Relaxed structures from a DFT study of the reaction Si-N + H2S → Si-SH + H-N of one molecule with one Si-N bond in hydrogenated amorphous silicon carbonitride (SiCN:H) with 39% H (modelled as Si36N22C28H54)

They can include metastable forms, forms that only their symmetry keeps from distorting, and reference structures, such as a clean host or a free molecule. Many lattices were held, and may come from another functional. Learned potentials proposed many of the starting structures, and made any amorphous part.

A cell of the film after the gas was taken out (28 C, 54 H, 22 N and 36 Si atoms), relaxed in r2SCAN+rVV10:
140
Lattice="11.5693 0.2679 -0.4327 0.2692 11.4984 0.0281 -0.4302 0.0328 11.6362" pbc="T T T"
H 5.52 7.962 -0.123
C 7.86 11.147 0.128
Si 8.798 1.07 0.328
H 8.248 3.484 0.291
N 4.941 3.08 0.407
C 5.36 6.993 0.364
H 0.38 3.545 0.581
H 0.462 5.455 0.597
H 11.396 8.546 0.732
H 3.542 9.841 0.723
C 0.167 2.501 0.793
C 7.993 2.68 1
Si 3.394 3.764 0.964
Si 3.652 6.878 1.101
H 6.13 6.864 1.133
C 0.711 8.926 1.143
H 4.785 10.908 1.083
C 5.047 0.348 1.245
Si 1.748 1.592 1.205
H 11.002 2.791 1.163
Si 0.33 10.758 1.213
C 10.148 0.378 1.572
Si 6.255 3.167 1.573
Si 6.975 11.109 1.836
H 10.688 1.273 1.912
H 8.562 2.932 1.914
N 1.768 11.503 1.86
H 6.414 4.598 1.954
C 3.339 5.283 1.984
C 2.886 2.487 2.287
H 3.984 9.034 2.342
H 11.531 6.94 2.441
C 3.439 8.098 2.52
Si 4.294 1.321 2.621
H 4.253 5.129 2.585
H 6.148 8.93 2.597
Si 1.62 8.51 2.731
N 6.355 9.867 2.932
N 7.765 0.455 2.979
N 5.695 2.298 2.994
Si 9.659 11.333 3.246
H 9.606 9.85 3.313
Si 2.086 5.541 3.448
C 0.879 6.954 3.4
Si 2.1 11.393 3.541
H 5.593 6.821 3.684
N 1.435 9.839 3.839
C 3.634 0.144 3.929
Si 2.066 2.715 3.925
N 1.115 4.165 3.924
Si 6.851 1.513 4.012
Si 4.26 7.379 4.075
N 1.018 1.321 4.156
H 7.294 3.689 4.298
Si 5.349 10.432 4.273
H 0.608 7.083 4.457
N 7.697 2.835 4.682
H 10.739 5.772 4.697
N 3.303 5.974 4.674
N 10.25 0.283 4.783
H 1.14 9.561 4.762
Si 11.353 1.637 4.918
N 10.475 3.138 4.932
H 5.419 4.48 4.992
C 5.896 0.436 5.177
C 4.715 8.863 5.194
Si -0.046 4.268 5.261
H 9.544 8.682 5.283
Si 4.143 1.119 5.482
C 3.206 2.831 5.461
Si 4.036 4.591 5.523
H 8.555 5.65 5.578
Si 8.936 3.189 5.813
H 3.832 9.173 5.773
H 5.472 8.52 5.917
H 8.334 9.804 5.91
H 6.506 0.273 6.074
C 9.323 9.372 6.104
Si 10.642 10.683 6.249
H 0.786 8.574 6.34
H 1.52 10.197 6.252
C 8.649 4.934 6.402
N 0.913 4.263 6.706
N 0.717 1.5 6.819
H 1.464 5.112 6.841
C 0.782 9.579 6.786
Si 1.884 2.833 6.893
N 3.8 0.347 6.976
H 7.713 4.961 6.973
H 9.266 8.786 7.028
H 4.499 10.921 7.039
H 9.453 5.282 7.061
N 8.51 2.152 7.197
N 4.044 5 7.201
H 7.547 2.491 7.341
H 4.155 5.974 7.463
C 10.617 11.556 7.938
H 5.479 2.965 7.995
H 7.186 11.041 7.977
H 2.878 8.706 8.335
Si 0.315 0.896 8.374
Si 8.795 0.978 8.441
Si 4.297 3.789 8.408
Si 1.657 9.564 8.434
Si 3.281 0.841 8.523
C 2.795 2.675 8.507
H 0.745 6.141 8.738
H 11.254 5.072 8.788
N 7.741 11.384 8.757
C 2.038 11.324 8.918
H 10.859 6.754 9.232
H 9.267 8.672 9.199
H 5.563 1.177 9.344
C 0.103 5.765 9.54
Si 10.895 10.411 9.463
N 0.169 2.225 9.552
H 4.626 4.462 9.68
N 0.611 8.945 9.703
C 4.656 0.768 9.796
H 6.648 9.329 9.883
C 9.395 9.418 9.999
H 5.154 11.208 10.024
H 8.497 2.713 10.105
Si 1.766 2.753 10.078
Si 7.766 10.285 10.139
C 8.978 1.727 10.198
Si 10.779 1.891 10.465
H 3.567 9.523 10.672
Si 1.894 11.326 10.748
H 9.657 8.851 10.898
N 1.985 4.132 11.142
Si 1.039 5.593 11.127
C 0.031 11.347 11.114
H 5.078 6.244 11.247
H 6.33 0.228 11.264
C 2.296 1.438 11.282
Si 1.356 8.58 11.265
C 2.744 9.789 11.345
Si 4.135 1.463 11.457
N 1.996 6.992 11.47

A cell of the film with the gas or its products, at a minimum along the reaction's path (28 C, 56 H, 22 N, 1 S and 36 Si atoms), relaxed in r2SCAN+rVV10:
143
Lattice="11.2505 -0.0813 -0.3651 -0.0861 11.3931 0.3412 -0.3669 0.3356 11.7494" pbc="T T T"
Si 7.007 0.434 -0.064
H 9.11 2.857 0.117
C 9.398 3.917 0.114
Si 10.93 8.075 0.145
H 3.525 0.825 0.252
H 5.994 1.457 0.312
H 0.121 5.907 0.329
Si 3.976 6.361 0.354
Si 2.49 8.717 0.372
Si 5.392 9.039 0.391
H 9.221 9.634 0.456
H 1.102 1.962 0.73
N 9.434 8.678 0.713
N 0.957 9.309 0.885
N 2.583 7.137 1.049
Si 8.114 7.551 0.951
H 9.481 4.249 1.15
N -0.054 6.517 1.128
N 3.88 9.464 1.183
S 1.647 3.04 1.321
H 5.996 5.216 1.302
C 5.138 5.744 1.734
C 6.575 8.39 1.666
H 8.812 11.198 1.729
C 7.733 11.346 1.864
H 9.622 6.261 2.063
H 7.726 0.817 2.195
H 0.645 3.12 2.213
Si 1.316 6.735 2.159
H 4.552 4.996 2.289
N 8.69 6.61 2.305
Si 0.893 9.595 2.578
H 9.29 9.389 2.817
Si 7.069 9.841 2.785
H -0.098 10.666 2.802
Si 5.705 7.141 2.87
H 10.92 4.719 3.023
Si 3.909 9.364 2.958
N 0.511 8.004 3.136
H 1.962 1.173 3.316
N 2.103 5.727 3.288
H 4.123 3.01 3.394
N 2.369 9.978 3.41
H 5.248 11.407 3.396
H 9.664 1.088 3.571
H 9.355 4.196 3.625
N 4.182 7.719 3.611
C 5.402 10.334 3.584
H 1.741 4.869 3.701
C 8.603 9.264 3.674
C 10.423 4.251 3.876
Si 8.554 7.397 3.877
H 10.793 3.228 3.976
N 6.872 7.027 4.178
C 1.829 0.945 4.378
H 5.271 2.083 4.394
C 4.411 2.766 4.426
C 9.329 0.684 4.532
Si 3.038 6.662 4.452
H 6.046 4.937 4.591
H 8.271 0.947 4.662
H 0.829 1.302 4.651
H 5.432 10.207 4.676
Si 0.293 8.032 4.849
Si 9.502 10.222 4.968
Si 1.774 10.542 4.956
H 6.488 6.992 5.117
C 9.994 7.02 5.14
H 9.886 1.197 5.327
Si 2.967 2.025 5.318
Si 4.955 4.309 5.348
C 0.063 9.863 5.346
N 1.884 7.541 5.418
Si 10.5 5.243 5.458
N 1.89 3.339 5.556
N 3.633 5.463 5.578
H 0.977 2.991 5.838
H 8.27 4.559 6.158
Si 2.303 4.691 6.504
C 9.269 4.514 6.615
H 7.885 9.322 6.586
C 8.966 9.537 6.635
C 2.41 10.052 6.638
N 0.739 5.332 6.737
H 5.004 10.772 6.746
H 6.394 3.004 6.784
H 9.504 3.456 6.807
N 3.525 1.42 6.884
Si 9.87 7.888 6.867
C 5.572 3.704 7.017
Si 2.097 8.156 7.013
H 6.778 6.081 7.075
Si 0.605 10.055 7.167
Si 3.705 11.066 7.426
H 0.664 6.025 7.487
H 8.898 0.629 7.59
H 4.241 7.542 7.653
C 0.405 8.29 7.829
Si 4.205 2.747 7.866
H 6.368 8.443 7.971
Si 6.341 5.055 8.077
Si 9.287 10.618 8.119
C 3.014 4.209 8.154
N 9.003 7.08 8.177
C 3.301 7.498 8.224
Si 9.232 5.336 8.283
H 6.388 11.236 8.47
H 2.133 3.867 8.725
H 0.321 0.305 8.843
C -0.091 10.742 8.763
N 6.027 8.649 8.91
H 10.518 5.051 8.994
H 6.026 1.833 9.051
H 7.971 3.482 9.127
C 7.798 4.569 9.145
Si 3.588 5.764 9.079
N 3.792 10.519 9.073
N 5.323 5.89 9.201
C 4.969 1.923 9.33
Si 0.428 9.027 9.546
Si 6.598 10.199 9.51
Si 3.484 8.819 9.579
C 8.409 9.847 9.57
Si 8.839 7.991 9.695
Si 4.311 0.289 9.959
Si 5.91 7.318 10.033
H 4.936 2.621 10.177
N 10.508 8.198 10.206
N 1.951 9.008 10.392
H 8.928 10.33 10.405
H 2.475 1.774 10.483
H 7.628 1.428 10.777
C 2.986 5.472 10.831
Si 7.686 5.139 10.919
H 1.891 5.435 10.888
C 7.61 7.055 10.914
C 2.854 0.874 10.989
H 3.334 4.446 11.03
C 4.499 8.01 11.013
C 5.703 10.782 11.096
H 10.015 4.317 11.393
H 1.936 11.566 11.412
H 6.419 4.649 11.526

A cell of the film with the gas or its products, at a minimum along the reaction's path (28 C, 56 H, 22 N, 1 S and 36 Si atoms), relaxed in r2SCAN+rVV10:
143
Lattice="11.2505 -0.0813 -0.3651 -0.0861 11.3931 0.3412 -0.3669 0.3356 11.7494" pbc="T T T"
H 10.241 3.78 -0.207
Si 6.998 0.401 -0.071
Si 10.998 7.89 0.149
H 3.539 0.827 0.215
H 8.871 2.767 0.198
C 9.222 3.807 0.193
H 10.84 5.593 0.179
Si 4.194 6.218 0.211
H 6.001 1.45 0.277
Si 2.526 8.475 0.366
Si 5.407 8.973 0.369
H 9.348 9.516 0.459
N 9.507 8.55 0.721
N 2.698 6.824 0.833
N 1.023 9.05 0.928
S 1.664 3.729 1.033
Si 8.127 7.505 0.969
H 9.255 4.141 1.233
N -0.007 6.375 1.166
N 3.863 9.281 1.166
H 6.161 5.153 1.393
Si 1.581 5.831 1.639
C 5.255 5.684 1.706
C 6.591 8.361 1.665
H 8.785 11.148 1.726
C 7.709 11.317 1.865
H 0.971 3.351 2.126
H 7.721 0.795 2.19
H 4.626 4.939 2.218
H 9.49 6.041 2.217
N 8.659 6.607 2.38
H 10.557 7.668 2.496
Si 0.835 9.545 2.546
H 0.01 10.783 2.584
Si 7.026 9.827 2.793
Si 5.701 7.105 2.865
Si 3.857 9.274 2.935
H 9.248 9.416 2.898
H 10.89 4.8 3.045
H 2.265 1.01 3.178
H 4.069 3.051 3.342
N 2.034 5.717 3.278
N 0.112 8.187 3.287
H 5.152 11.369 3.301
N 2.294 9.8 3.426
C 5.323 10.306 3.535
H 9.543 1.106 3.628
N 4.157 7.654 3.57
H 9.339 4.202 3.656
H 1.828 4.81 3.702
C 8.545 9.278 3.739
C 10.409 4.293 3.884
H 10.816 3.281 3.952
Si 8.496 7.408 3.961
C 1.946 0.9 4.22
N 6.817 7.042 4.22
H 0.936 1.325 4.278
H 5.265 2.125 4.286
C 4.396 2.793 4.359
Si 2.954 6.663 4.392
H 6.013 4.963 4.534
C 9.231 0.706 4.599
H 5.343 10.231 4.633
H 8.171 0.954 4.746
Si 1.748 10.512 4.942
Si 0.192 8.097 4.966
Si 9.448 10.252 5.043
H 6.393 7.036 5.142
C 9.932 7.023 5.223
Si 2.987 1.995 5.256
Si 4.93 4.327 5.288
H 9.798 1.234 5.377
N 1.82 7.563 5.377
C 0.021 9.949 5.443
N 1.871 3.273 5.529
Si 10.504 5.247 5.483
N 3.583 5.456 5.517
H 0.967 2.909 5.825
H 8.352 4.383 6.238
Si 2.3 4.645 6.45
H 6.414 2.989 6.631
C 2.413 10.038 6.623
C 9.358 4.448 6.673
N 0.765 5.327 6.717
H 7.874 9.359 6.701
C 8.96 9.549 6.716
H 5.04 10.704 6.732
N 3.572 1.377 6.811
H 9.701 3.424 6.887
C 5.603 3.677 6.934
Si 9.848 7.884 6.923
H 6.959 5.957 6.952
Si 2.091 8.148 6.982
Si 0.625 10.082 7.225
Si 3.735 11.024 7.391
H 0.715 6 7.487
H 4.263 7.574 7.578
H 8.967 0.629 7.706
Si 4.251 2.705 7.793
C 0.41 8.285 7.828
H 6.495 8.483 7.923
Si 6.438 5.002 7.977
C 3.07 4.173 8.067
N 9.003 7.048 8.216
C 3.332 7.481 8.159
Si 9.335 10.608 8.208
Si 9.28 5.305 8.322
H 6.465 11.243 8.503
H 2.22 3.849 8.692
Si 3.7 5.73 8.944
N 6.122 8.657 8.855
C -0.044 10.703 8.858
H 6.033 1.779 9.03
N 5.429 5.919 9.029
N 3.805 10.474 9.044
H 8.031 3.422 9.116
C 7.832 4.503 9.13
H 10.553 5.061 9.07
C 4.969 1.878 9.283
H 0.279 11.641 9.322
Si 3.504 8.772 9.545
Si 6.646 10.189 9.533
Si 0.46 8.962 9.565
Si 8.869 7.95 9.736
C 8.455 9.82 9.65
Si 5.99 7.307 9.936
H 4.927 2.584 10.123
N 10.548 8.099 10.21
Si 4.22 11.64 10.277
N 1.99 8.908 10.386
H 2.399 1.653 10.457
H 8.973 10.3 10.486
C 3.258 5.313 10.702
H 7.634 1.362 10.763
H 3.697 4.312 10.807
H 2.174 5.192 10.794
Si 7.624 5.079 10.89
C 7.634 7 10.921
C 4.588 7.961 10.935
C 2.855 0.8 10.981
C 5.691 10.747 11.095
H 6.299 4.644 11.403
H 1.991 11.444 11.471

A cell of the film after the reaction (28 C, 56 H, 22 N, 1 S and 36 Si atoms), relaxed in r2SCAN+rVV10:
143
Lattice="11.2505 -0.0813 -0.3651 -0.0861 11.3931 0.3412 -0.3669 0.3356 11.7494" pbc="T T T"
H 10.232 3.782 -0.191
Si 6.998 0.401 -0.071
Si 10.998 7.889 0.149
H 3.54 0.809 0.226
H 8.859 2.768 0.199
C 9.21 3.808 0.2
H 10.848 5.593 0.172
Si 4.192 6.218 0.211
H 6.002 1.452 0.276
Si 2.526 8.474 0.366
Si 5.408 8.973 0.37
H 9.35 9.517 0.455
N 9.508 8.552 0.722
N 2.698 6.825 0.837
N 1.023 9.052 0.926
S 1.658 3.729 1.03
Si 8.128 7.506 0.967
H 9.235 4.14 1.241
N -0.006 6.374 1.165
N 3.864 9.28 1.167
H 6.167 5.159 1.389
Si 1.58 5.83 1.641
C 5.258 5.684 1.704
C 6.592 8.362 1.666
H 8.786 11.151 1.725
C 7.71 11.319 1.865
H 0.927 3.354 2.099
H 7.721 0.796 2.19
H 4.634 4.936 2.217
H 9.498 6.047 2.212
N 8.663 6.607 2.377
H 10.548 7.679 2.497
Si 0.837 9.543 2.545
H 0.01 10.779 2.586
Si 7.028 9.828 2.793
Si 5.702 7.105 2.865
Si 3.859 9.273 2.936
H 9.25 9.418 2.897
H 10.888 4.788 3.046
H 2.267 1.008 3.175
H 4.08 3.045 3.34
N 2.032 5.715 3.279
N 0.113 8.184 3.285
H 5.153 11.368 3.303
N 2.295 9.8 3.426
C 5.325 10.305 3.536
H 9.557 1.102 3.624
N 4.159 7.653 3.57
H 9.334 4.2 3.662
H 1.827 4.808 3.704
C 8.548 9.277 3.737
C 10.406 4.286 3.888
H 10.806 3.272 3.96
Si 8.499 7.408 3.958
C 1.948 0.9 4.218
N 6.82 7.041 4.218
H 0.938 1.326 4.275
H 5.272 2.123 4.293
C 4.402 2.791 4.359
Si 2.955 6.663 4.391
H 6.018 4.96 4.536
C 9.239 0.707 4.595
H 5.346 10.23 4.634
H 8.18 0.959 4.736
Si 1.749 10.512 4.942
Si 0.194 8.095 4.964
Si 9.451 10.252 5.042
H 6.4 7.017 5.141
C 9.933 7.022 5.222
Si 2.99 1.996 5.253
Si 4.933 4.326 5.289
H 9.804 1.234 5.375
N 1.823 7.564 5.376
C 0.023 9.948 5.442
N 1.875 3.277 5.521
Si 10.504 5.246 5.484
N 3.587 5.457 5.516
H 0.966 2.916 5.805
H 8.355 4.377 6.245
Si 2.301 4.646 6.448
H 6.414 2.987 6.634
C 2.414 10.038 6.622
C 9.361 4.448 6.677
N 0.767 5.327 6.715
H 7.875 9.36 6.699
C 8.962 9.549 6.715
H 5.04 10.706 6.734
N 3.57 1.378 6.81
H 9.708 3.425 6.893
C 5.603 3.676 6.936
Si 9.848 7.884 6.921
H 6.96 5.957 6.953
Si 2.092 8.148 6.981
Si 0.626 10.081 7.225
Si 3.734 11.025 7.392
H 0.719 6.002 7.483
H 4.265 7.575 7.576
H 8.969 0.629 7.706
Si 4.249 2.706 7.793
C 0.411 8.283 7.828
H 6.488 8.486 7.922
Si 6.439 5.002 7.979
C 3.069 4.174 8.066
N 9.003 7.049 8.216
C 3.334 7.482 8.158
Si 9.336 10.608 8.207
Si 9.282 5.307 8.326
H 6.464 11.245 8.505
H 2.219 3.851 8.69
Si 3.7 5.731 8.943
N 6.119 8.659 8.856
C -0.043 10.701 8.859
H 6.03 1.784 9.038
N 5.429 5.919 9.03
N 3.802 10.476 9.045
H 8.033 3.422 9.118
C 7.832 4.504 9.132
H 10.553 5.065 9.076
C 4.965 1.88 9.286
H 0.281 11.638 9.324
Si 3.503 8.772 9.545
Si 6.646 10.19 9.533
Si 0.461 8.96 9.565
C 8.454 9.82 9.649
Si 8.87 7.95 9.736
Si 5.989 7.308 9.936
H 4.917 2.586 10.125
N 10.548 8.098 10.211
Si 4.219 11.64 10.278
N 1.99 8.905 10.387
H 2.401 1.657 10.475
H 8.974 10.3 10.485
C 3.249 5.318 10.7
H 7.635 1.361 10.763
H 3.674 4.311 10.808
H 2.162 5.212 10.786
Si 7.621 5.081 10.89
C 7.633 7.001 10.919
C 4.587 7.961 10.935
C 2.854 0.796 10.987
C 5.691 10.748 11.096
H 6.292 4.65 11.399
H 1.987 11.441 11.469

A cell of the film after the gas was taken out (28 C, 54 H, 22 N and 36 Si atoms), relaxed in r2SCAN+rVV10:
140
Lattice="11.2505 -0.0813 -0.3651 -0.0861 11.3931 0.3412 -0.3669 0.3356 11.7494" pbc="T T T"
Si 7.005 0.433 -0.064
H 9.146 2.856 0.105
C 9.432 3.917 0.106
Si 10.929 8.08 0.145
H 3.517 0.829 0.254
H 5.99 1.455 0.311
H 0.12 5.924 0.317
Si 3.975 6.363 0.359
Si 2.489 8.721 0.373
Si 5.392 9.038 0.392
H 9.22 9.638 0.457
N 9.433 8.68 0.712
N 0.957 9.311 0.885
N 2.583 7.141 1.05
Si 8.115 7.551 0.951
H 9.514 4.242 1.144
N -0.053 6.521 1.127
N 3.88 9.464 1.185
H 5.999 5.218 1.302
C 5.141 5.746 1.735
C 6.575 8.39 1.666
H 8.81 11.201 1.729
C 7.731 11.347 1.864
H 9.622 6.258 2.064
H 7.723 0.818 2.194
Si 1.316 6.738 2.16
H 4.557 4.999 2.293
N 8.691 6.611 2.305
Si 0.891 9.596 2.577
H 9.29 9.39 2.817
Si 7.069 9.842 2.785
H -0.101 10.663 2.804
Si 5.706 7.143 2.872
H 10.932 4.696 3.013
Si 3.909 9.363 2.96
N 0.512 8.005 3.137
H 1.956 1.173 3.297
N 2.105 5.726 3.284
H 4.134 3.023 3.395
N 2.369 9.978 3.409
H 5.248 11.406 3.4
H 9.66 1.091 3.572
H 9.361 4.196 3.62
N 4.182 7.718 3.612
C 5.402 10.332 3.586
H 1.741 4.86 3.678
C 8.603 9.264 3.673
C 10.429 4.246 3.871
Si 8.556 7.398 3.877
H 10.791 3.22 3.97
N 6.874 7.028 4.179
C 1.83 0.954 4.362
H 5.272 2.087 4.394
C 4.412 2.77 4.427
C 9.326 0.685 4.533
Si 3.036 6.659 4.451
H 0.83 1.31 4.636
H 6.046 4.939 4.596
H 8.268 0.947 4.664
H 5.432 10.204 4.678
Si 0.293 8.034 4.849
Si 9.501 10.224 4.968
Si 1.773 10.547 4.952
H 6.49 6.99 5.118
C 9.995 7.021 5.139
H 9.883 1.198 5.328
Si 2.966 2.028 5.315
C 0.063 9.867 5.346
Si 4.955 4.313 5.354
Si 10.502 5.241 5.45
N 1.885 7.541 5.417
N 1.891 3.34 5.56
N 3.632 5.464 5.581
H 0.973 2.995 5.832
H 8.267 4.565 6.152
Si 2.3 4.693 6.507
C 9.266 4.518 6.609
H 7.885 9.321 6.585
C 8.966 9.537 6.634
C 2.409 10.055 6.636
N 0.738 5.333 6.736
H 5.004 10.771 6.747
H 6.392 3.004 6.789
H 9.498 3.458 6.799
N 3.524 1.42 6.88
Si 9.87 7.888 6.865
C 5.569 3.704 7.022
Si 2.097 8.157 7.013
H 6.769 6.084 7.085
Si 0.604 10.057 7.166
Si 3.705 11.066 7.427
H 0.66 6.028 7.484
H 8.896 0.628 7.59
H 4.239 7.532 7.66
C 0.405 8.292 7.828
Si 4.201 2.745 7.867
H 6.368 8.438 7.975
Si 6.337 5.053 8.086
Si 9.286 10.618 8.118
C 3.009 4.208 8.159
N 9.002 7.081 8.176
C 3.297 7.495 8.229
Si 9.231 5.337 8.276
H 6.383 11.231 8.47
H 2.127 3.863 8.724
H 0.318 0.306 8.845
C -0.092 10.742 8.763
N 6.025 8.644 8.914
H 10.518 5.052 8.987
H 6.021 1.828 9.051
H 7.974 3.482 9.127
C 7.8 4.569 9.146
Si 3.58 5.759 9.09
N 3.789 10.518 9.074
N 5.316 5.883 9.214
C 4.964 1.92 9.33
Si 0.428 9.028 9.545
Si 6.595 10.197 9.511
Si 3.483 8.817 9.581
C 8.407 9.847 9.569
Si 8.839 7.991 9.694
Si 4.304 0.288 9.964
Si 5.91 7.313 10.039
H 4.933 2.619 10.176
N 10.508 8.199 10.206
N 1.95 9.007 10.392
H 8.925 10.331 10.404
H 2.463 1.771 10.487
H 7.624 1.429 10.777
C 2.976 5.464 10.847
Si 7.708 5.138 10.923
H 1.879 5.437 10.897
C 7.614 7.053 10.915
C 2.847 0.874 10.993
H 3.321 4.437 11.045
C 4.498 8.008 11.015
C 5.7 10.781 11.096
H 10.048 4.319 11.38
H 1.93 11.566 11.42
H 6.45 4.639 11.542

A cell of the film with the gas or its products, at a minimum along the reaction's path (28 C, 56 H, 22 N, 1 S and 36 Si atoms), relaxed in r2SCAN+rVV10:
143
Lattice="11.2074 -0.1609 0 -0.1613 11.5685 -0.4409 -0.002 -0.445 11.0987" pbc="T T T"
C 1.012 8.047 -0.157
C 5.573 8.321 -0.195
Si 3.765 2.121 0.039
H 0.128 8.629 0.141
N 3.359 3.804 0.278
H 10.428 5.803 0.265
N 8.149 6.796 0.277
N 6.57 10.93 0.284
C 5.654 2.37 0.414
S 11.122 4.653 0.362
H 1.118 5.411 0.388
Si 4.657 6.844 0.47
Si 7.445 5.241 0.628
H 1.512 7.661 0.725
H 6.325 0.28 0.817
N 5.7 5.448 0.763
H 10.099 10.652 0.772
N 9.095 10.546 0.878
Si 2.904 11.017 0.902
Si 4.886 3.972 1.143
H 8.472 7.302 1.101
Si 5.836 9.625 1.062
H 5.922 1.79 1.307
N 3.228 1.18 1.39
H 0.681 11.244 1.484
N 4.336 10.22 1.723
H 3.021 8.083 1.796
H 0.386 2.159 2.001
C 3.682 7.239 1.99
C 1.467 10.717 2.032
N 7.101 9.08 2.095
H 1.176 9.663 2.124
H 3.07 6.364 2.236
C 8.023 4.635 2.302
H 9.113 4.59 2.395
Si 8.608 9.851 2.425
H 7.636 3.623 2.487
H 0.276 4.663 2.662
H 6.921 8.253 2.661
H 9.556 8.741 2.733
H 10.491 10.937 2.68
C 4.276 3.612 2.84
H 4.285 7.5 2.857
Si 3.521 1.908 3.001
H 3.53 4.383 3.07
H 7.628 5.281 3.097
H 5.802 1.239 3.375
Si 0.502 2.491 3.447
Si 4.526 10.713 3.394
N 0.537 4.203 3.537
H 5.046 3.666 3.611
C 4.852 0.953 3.848
H 1.325 7.186 3.829
H 5.839 7.433 3.911
N 8.535 10.804 3.982
H 9.46 2.089 4.087
Si 1.816 -0.197 4.23
C 2.049 1.718 4.171
H 3.926 6.094 4.207
N 10.346 1.643 4.325
N 3.042 10.5 4.309
Si 10.281 -0.085 4.425
N 5.874 10.066 4.355
H 7.247 1.892 4.74
C 1.395 6.802 4.859
N 0.297 11.098 4.898
H 5.229 4.694 4.982
Si 0.608 5.092 5.004
H 9.479 5.722 5.048
Si 5.798 8.443 5.008
Si 7.183 11.06 5.08
Si 3.216 6.772 5.291
H 8.251 8.188 5.362
H 0.836 7.508 5.488
C 6.933 1.346 5.639
Si 5.074 1.269 5.665
C 10.11 5.136 5.729
C 4.101 8.363 5.837
Si 2.293 2.52 5.912
H 9.645 4.152 5.857
Si 3.477 10.161 5.941
N 1.624 4.134 6.028
C 7.385 7.939 5.993
H 7.385 4.545 6.086
H 7.33 6.845 6.086
Si 4.96 4.372 6.401
C 4.109 2.641 6.494
H 9.604 1.9 6.632
H 10.108 5.64 6.702
N 4.755 -0.101 6.769
H 0.258 2.146 6.946
C 6.79 4.143 6.917
C 3.753 5.791 6.902
Si 0.813 -0.147 7.045
C 7.365 10.642 6.973
C 1.21 1.652 7.185
Si 7.308 2.336 7.175
C 2.141 10.413 7.211
Si 2.142 4.996 7.444
H 1.705 9.422 7.361
Si 4.259 7.49 7.46
H 10.208 9.708 7.502
C 9.056 1.866 7.58
Si 7.256 8.849 7.622
H 1.173 6.099 7.711
C 10.405 10.772 7.705
H 7.058 4.739 7.797
Si 5.927 -0.179 8.064
N 5.741 8.11 8.097
Si 8.908 0.116 8.284
Si 4.529 2.277 8.325
H 9.59 2.474 8.321
C 6.222 1.589 8.512
H 10.848 10.781 8.717
N 2.13 3.926 8.818
N 3.33 8.111 8.841
H 0.773 8.809 8.764
Si 3.041 11.026 8.814
Si 1.663 2.235 8.875
N 4.74 3.858 9.01
C 4.847 10.578 9.03
H 7.024 6.216 9.219
H 9.187 8.565 9.3
C 3.221 1.312 9.394
H 5.66 4.088 9.371
H 7.992 4.07 9.434
Si 4.871 8.77 9.426
C 8.111 8.797 9.39
H 3.293 6.603 9.724
Si 1.901 8.648 9.707
H 0.555 2.006 9.84
Si 3.376 4.306 9.953
C 8.433 0.443 10.121
Si 7.033 1.855 10.19
Si 7.264 7.3 10.205
H 5.229 -0.373 10.343
N 2.451 10.19 10.328
C 7.926 3.535 10.391
H 0.644 6.755 10.352
H 9.339 0.913 10.547
N 3.449 5.898 10.45
H 8.976 3.289 10.608
Si 8.067 10.37 10.583
